Relaxed surfaces of Sn6SiO8 (F-43m)

Miller indices refer to the conventional cell with roughly a = 10.3 Å. A slab's termination, or an adsorbate's site, needn't be the most stable one. Unless it was free, the lattice is the bulk crystal's, which may come from another functional.

A (110) slab with OH added as an adsorbate (HO17Si2Sn12, net moment 1 μB), relaxed in r2SCAN with the first 17 atoms held:
32
Lattice="7.3258 0 0 0 10.3602 0 0 0 21.4742" pbc="T T F"
Sn 1.886 10.023 6.014
Sn 5.44 10.023 6.014
O 3.663 7.073 6.223
O 0 9.156 6.185
O 1.482 1.022 7.605
O 5.843 1.022 7.605
Si 3.663 7.758 7.607
Sn 0 7.755 7.743
O 2.321 8.785 7.775
O 5.005 8.785 7.775
Sn 0 2.461 7.871
O 3.663 6.817 9.004
O 0 9.287 9.173
Sn 1.766 0 9.421
Sn 5.56 0 9.421
Sn 1.897 5.18 9.553
Sn 5.429 5.18 9.553
O 3.67 4.079 9.761
O 0.159 1.73 9.853
Sn 3.719 7.666 11.135
Sn 3.677 2.547 11.207
Si 0.082 2.518 11.34
O 5.986 3.426 11.306
O 1.296 3.685 11.267
O 5.182 6.132 11.388
O 2.239 6.22 11.359
O 1.774 9.88 11.39
H 1.204 0.173 11.893
O 0.264 1.526 12.516
O 3.67 3.952 12.772
Sn 5.556 4.799 12.966
Sn 1.833 4.919 12.968
